Relaxed surfaces of Pb4SbP3 (P-3)

Miller indices refer to the conventional cell with roughly a = 9.3 Å, c = 6.6 Å. A slab's termination, or an adsorbate's site, needn't be the most stable one. Unless it was free, the lattice is the bulk crystal's, which may come from another functional.

A (0001) slab (12 P, 16 Pb and 4 Sb atoms), relaxed in r2SCAN+rVV10:
32
Lattice="9.2208 0 0 -4.6104 7.9854 0 0 0 24.8549" pbc="T T F"
Pb 2.599 1.41 7.218
Pb 6.7 1.546 7.218
Pb 4.532 5.029 7.218
Pb 0 5.324 7.236
Sb 0 0 7.649
P -1.4 3.493 8.756
P 2.285 5.027 8.756
P -0.885 7.451 8.756
P 5.5 0.521 9.454
P 2.312 2.962 9.454
P 6.019 4.502 9.454
Sb 0 0 10.448
Pb 4.61 2.662 10.974
Pb 0.078 2.912 10.999
Pb -2.127 6.462 10.999
Pb 2.049 6.597 10.999
Pb 2.561 1.388 13.855
Pb 6.738 1.524 13.855
Pb 4.532 5.073 13.855
Pb 0 5.324 13.881
Sb 0 0 14.407
P -1.409 3.483 15.401
P 2.298 5.024 15.401
P -0.889 7.464 15.401
P 5.496 0.535 16.099
P 2.326 2.959 16.099
P 6.01 4.492 16.099
Sb 0 0 17.206
Pb 4.61 2.662 17.619
Pb 0.078 2.956 17.637
Pb -2.09 6.44 17.637
Pb 2.011 6.575 17.637
